Relaxed structures: Cmce BaSiN2(010) on Fd-3m Si(100)

2 cells of BaSiN2(010) on 6 of Si(100), with [001] along [011]; the film is strained by +2.9% and +1.4% in the plane and −1.5% along its normal. The learned potential PET-MAD placed the film on the substrate, for up to three pairs of terminations. DFT then relaxed up to 6 Å on each side of the interface, with the rest of the substrate held and the rest of the film rigid, and the same atoms of each slab alone.

The interface (32 Ba, 12 H, 64 N and 134 Si atoms), relaxed in r2SCAN+rVV10:
242
Lattice="7.6806 0 0 0 11.5209 0 0 0 60.48" pbc="T T F"
H 1.923 1.66 6.987
H 5.763 1.66 6.987
H 1.923 5.5 6.987
H 5.763 5.5 6.987
H 1.923 9.34 6.987
H 5.763 9.34 6.987
H 1.915 3.691 8.137
H 5.755 3.691 8.137
H 1.915 7.531 8.137
H 5.755 7.531 8.137
H 1.915 11.371 8.137
H 5.755 11.371 8.137
Si 1.92 2.223 8.361
Si 5.76 2.223 8.361
Si 1.92 6.063 8.361
Si 5.76 6.063 8.361
Si 1.92 9.904 8.361
Si 5.76 9.904 8.361
Si 3.839 1.896 9.652
Si 7.679 1.896 9.652
Si 3.839 5.736 9.652
Si 7.679 5.736 9.652
Si 3.839 9.576 9.652
Si 7.679 9.576 9.652
Si 0 3.818 11.008
Si 3.841 3.818 11.008
Si 0 7.658 11.008
Si 3.841 7.658 11.008
Si 0 11.498 11.008
Si 3.841 11.498 11.008
Si 1.92 0.002 12.365
Si 5.76 0.002 12.365
Si 1.92 3.842 12.365
Si 5.76 3.842 12.365
Si 1.92 7.683 12.365
Si 5.76 7.683 12.365
Si 1.92 1.92 13.719
Si 5.76 1.92 13.719
Si 1.92 5.76 13.719
Si 5.76 5.76 13.719
Si 1.92 9.601 13.719
Si 5.76 9.601 13.719
Si 0 1.92 15.077
Si 3.84 1.92 15.077
Si 0 5.76 15.077
Si 3.84 5.76 15.077
Si 0 9.601 15.077
Si 3.84 9.601 15.077
Si 0 0 16.435
Si 3.84 0 16.435
Si 0 3.84 16.435
Si 3.84 3.84 16.435
Si 0 7.681 16.435
Si 3.84 7.681 16.435
Si 1.92 0 17.792
Si 5.76 0 17.792
Si 1.92 3.84 17.792
Si 5.76 3.84 17.792
Si 1.92 7.681 17.792
Si 5.76 7.681 17.792
Si 1.92 1.92 19.15
Si 5.76 1.92 19.15
Si 1.92 5.76 19.15
Si 5.76 5.76 19.15
Si 1.92 9.601 19.15
Si 5.76 9.601 19.15
Si 0 1.92 20.508
Si 3.84 1.92 20.508
Si 0 5.76 20.508
Si 3.84 5.76 20.508
Si 0 9.601 20.508
Si 3.84 9.601 20.508
Si 0 0 21.866
Si 3.84 0 21.866
Si 0 3.84 21.866
Si 3.84 3.84 21.866
Si 0 7.681 21.866
Si 3.84 7.681 21.866
Si 1.92 0 23.223
Si 5.76 0 23.223
Si 1.92 3.84 23.223
Si 5.76 3.84 23.223
Si 1.92 7.681 23.223
Si 5.76 7.681 23.223
Si 1.92 1.92 24.581
Si 5.76 1.92 24.581
Si 1.92 5.76 24.581
Si 5.76 5.76 24.581
Si 1.92 9.601 24.581
Si 5.76 9.601 24.581
Si 7.666 1.917 25.899
Si 0.001 5.734 25.88
Si 0 9.627 25.877
Si 3.846 1.914 26.021
Si 3.848 5.738 26.013
Si 3.848 9.62 26.01
Si 0.046 7.683 27.141
Si 0.029 0 27.235
Si 0.03 3.834 27.233
Si 3.841 7.682 27.381
Si 3.853 0.003 27.454
Si 3.853 3.826 27.45
Si 1.831 7.689 28.639
Si 5.855 7.682 28.65
Si 1.837 0.013 28.726
Si 5.865 0.115 28.75
Si 5.865 3.715 28.747
Si 1.838 3.811 28.725
Si 6.821 5.715 29.436
Si 6.822 9.639 29.462
Si 1.221 1.912 29.991
Si 1.417 5.785 29.965
Si 1.423 9.575 30
Si 6.463 1.917 30.172
Ba 3.544 2.179 32.859
Ba 3.368 7.947 32.888
Ba 0.423 10.905 32.983
Ba 0.429 5.013 33.072
N 0.637 2.184 33.748
N 3.22 5.046 33.728
N 0.632 7.938 33.714
N 3.218 10.846 33.716
N 5.752 6.508 33.949
N 5.756 9.384 33.93
N 5.765 0.748 33.995
N 5.762 3.619 33.991
Si 6.656 2.185 34.341
Si 4.877 5.067 34.322
Si 6.646 7.947 34.291
Si 4.878 10.82 34.312
Si 1.134 2.18 35.431
Si 2.74 5.063 35.425
Si 1.106 7.943 35.405
Si 2.737 10.822 35.413
N 1.91 6.499 35.934
N 1.921 9.381 35.926
N 1.932 0.736 35.962
N 1.93 3.625 35.961
N 7.123 7.949 36.038
N 4.398 10.805 36.049
N 7.146 2.183 36.071
N 4.398 5.077 36.062
Ba 4.381 2.183 36.642
Ba 4.378 7.943 36.632
Ba 7.144 5.061 36.669
Ba 7.149 10.816 36.654
Ba 0.522 2.171 38.632
Ba 3.337 5.069 38.632
Ba 0.522 7.931 38.632
Ba 3.337 10.829 38.632
N 3.267 2.174 39.281
N 0.589 5.064 39.282
N 3.267 7.935 39.281
N 0.589 10.824 39.282
N 5.769 0.741 39.428
N 5.768 3.622 39.429
N 5.769 6.502 39.428
N 5.768 9.382 39.429
Si 4.929 2.181 39.919
Si 6.608 5.061 39.921
Si 4.929 7.942 39.919
Si 6.608 10.822 39.921
Si 2.767 2.18 40.991
Si 1.089 5.062 40.991
Si 2.767 7.941 40.991
Si 1.089 10.822 40.991
N 1.929 0.74 41.483
N 1.928 3.62 41.482
N 1.929 6.5 41.483
N 1.928 9.381 41.482
N 4.43 2.184 41.628
N 7.109 5.058 41.63
N 4.43 7.944 41.628
N 7.109 10.819 41.63
Ba 7.174 2.195 42.278
Ba 4.361 5.052 42.277
Ba 7.174 7.956 42.278
Ba 4.361 10.812 42.277
Ba 3.337 2.189 44.234
Ba 0.522 5.051 44.234
Ba 3.337 7.949 44.234
Ba 0.522 10.811 44.234
N 0.589 2.183 44.884
N 3.267 5.054 44.882
N 0.589 7.944 44.884
N 3.267 10.815 44.882
N 5.768 0.742 45.031
N 5.769 3.621 45.03
N 5.768 6.502 45.031
N 5.769 9.382 45.03
Si 6.608 2.181 45.523
Si 4.929 5.061 45.521
Si 6.608 7.942 45.523
Si 4.929 10.822 45.521
Si 1.089 2.181 46.593
Si 2.767 5.06 46.593
Si 1.089 7.942 46.593
Si 2.767 10.821 46.593
N 1.928 0.74 47.084
N 1.929 3.62 47.085
N 1.928 6.5 47.084
N 1.929 9.38 47.085
N 7.109 2.178 47.231
N 4.43 5.064 47.23
N 7.109 7.938 47.231
N 4.43 10.825 47.23
Ba 4.361 2.171 47.878
Ba 7.174 5.075 47.88
Ba 4.361 7.932 47.878
Ba 7.174 10.836 47.88
Ba 0.55 2.187 49.831
Ba 3.318 5.059 49.831
Ba 0.55 7.947 49.831
Ba 3.318 10.819 49.831
N 3.286 2.185 50.491
N 0.582 5.066 50.492
N 3.286 7.946 50.491
N 0.582 10.827 50.492
N 5.77 0.74 50.609
N 5.777 3.622 50.613
N 5.77 6.5 50.609
N 5.777 9.382 50.613
Si 4.946 2.183 51.11
Si 6.603 5.064 51.112
Si 4.946 7.944 51.11
Si 6.603 10.825 51.112
Si 2.812 2.183 52.225
Si 1.056 5.064 52.225
Si 2.812 7.943 52.225
Si 1.056 10.825 52.225
N 1.936 0.742 52.645
N 1.932 3.622 52.642
N 1.936 6.502 52.645
N 1.932 9.382 52.642
N 4.485 2.183 52.824
N 7.064 5.065 52.827
N 4.485 7.943 52.824
N 7.064 10.826 52.827
Ba 7.32 2.181 53.423
Ba 4.234 5.064 53.417
Ba 7.32 7.942 53.423
Ba 4.234 10.824 53.417

The strained slab of Cmce BaSiN2(010) alone (32 Ba, 64 N and 32 Si atoms), relaxed in r2SCAN+rVV10:
128
Lattice="7.6806 0 0 0 11.5209 0 0 0 33.6" pbc="T T F"
Ba 3.475 2.182 6.696
Ba 0.412 5.062 6.696
Ba 3.475 7.942 6.696
Ba 0.412 10.822 6.696
N 0.645 2.174 7.228
N 3.241 5.057 7.228
N 0.645 7.935 7.228
N 3.241 10.817 7.227
N 5.78 0.741 7.421
N 5.786 3.621 7.422
N 5.78 6.501 7.421
N 5.786 9.381 7.422
Si 6.657 2.179 7.834
Si 4.909 5.06 7.834
Si 6.657 7.939 7.834
Si 4.909 10.82 7.834
Si 1.11 2.172 8.944
Si 2.776 5.053 8.944
Si 1.11 7.933 8.944
Si 2.776 10.813 8.944
N 1.936 0.728 9.439
N 1.949 3.609 9.436
N 1.936 6.489 9.44
N 1.949 9.369 9.437
N 7.135 2.177 9.566
N 4.431 5.057 9.566
N 7.135 7.937 9.566
N 4.431 10.818 9.567
Ba 4.397 2.172 10.238
Ba 7.169 5.046 10.238
Ba 4.397 7.933 10.238
Ba 7.169 10.806 10.239
Ba 0.535 2.157 12.179
Ba 3.349 5.056 12.179
Ba 0.535 7.918 12.179
Ba 3.349 10.816 12.179
N 3.28 2.161 12.827
N 0.602 5.05 12.829
N 3.28 7.921 12.827
N 0.602 10.811 12.829
N 5.782 0.728 12.975
N 5.78 3.608 12.976
N 5.782 6.488 12.975
N 5.78 9.369 12.976
Si 4.942 2.168 13.466
Si 6.62 5.048 13.467
Si 4.942 7.928 13.466
Si 6.62 10.809 13.467
Si 2.78 2.167 14.538
Si 1.102 5.048 14.537
Si 2.78 7.927 14.538
Si 1.102 10.809 14.537
N 1.942 0.726 15.03
N 1.941 3.607 15.029
N 1.942 6.487 15.03
N 1.941 9.367 15.029
N 4.442 2.171 15.174
N 7.121 5.045 15.176
N 4.442 7.931 15.174
N 7.121 10.805 15.176
Ba 7.187 2.182 15.825
Ba 4.373 5.038 15.823
Ba 7.187 7.942 15.825
Ba 4.373 10.799 15.823
Ba 3.349 2.175 17.781
Ba 0.535 5.038 17.781
Ba 3.349 7.936 17.781
Ba 0.535 10.798 17.781
N 0.602 2.17 18.431
N 3.28 5.041 18.429
N 0.602 7.931 18.431
N 3.28 10.802 18.429
N 5.78 0.728 18.578
N 5.782 3.608 18.576
N 5.78 6.489 18.578
N 5.782 9.368 18.576
Si 6.62 2.168 19.069
Si 4.942 5.048 19.067
Si 6.62 7.928 19.069
Si 4.942 10.809 19.067
Si 1.102 2.168 20.139
Si 2.78 5.047 20.14
Si 1.102 7.928 20.139
Si 2.78 10.807 20.14
N 1.941 0.727 20.63
N 1.942 3.607 20.632
N 1.941 6.487 20.63
N 1.942 9.367 20.632
N 7.121 2.164 20.778
N 4.442 5.051 20.776
N 7.121 7.925 20.778
N 4.442 10.811 20.776
Ba 4.373 2.158 21.425
Ba 7.187 5.062 21.427
Ba 4.373 7.918 21.425
Ba 7.187 10.823 21.427
Ba 0.563 2.174 23.378
Ba 3.331 5.046 23.378
Ba 0.563 7.934 23.378
Ba 3.331 10.806 23.378
N 3.298 2.172 24.038
N 0.595 5.053 24.039
N 3.298 7.932 24.038
N 0.595 10.813 24.039
N 5.782 0.727 24.156
N 5.79 3.608 24.16
N 5.782 6.487 24.156
N 5.79 9.369 24.16
Si 4.959 2.17 24.657
Si 6.616 5.051 24.658
Si 4.959 7.93 24.657
Si 6.616 10.811 24.658
Si 2.825 2.169 25.771
Si 1.069 5.051 25.771
Si 2.825 7.93 25.771
Si 1.069 10.811 25.771
N 1.949 0.728 26.192
N 1.945 3.608 26.188
N 1.949 6.489 26.192
N 1.945 9.369 26.188
N 4.498 2.17 26.371
N 7.077 5.052 26.373
N 4.498 7.93 26.371
N 7.077 10.812 26.373
Ba 7.333 2.168 26.97
Ba 4.246 5.05 26.964
Ba 7.333 7.929 26.97
Ba 4.246 10.811 26.964
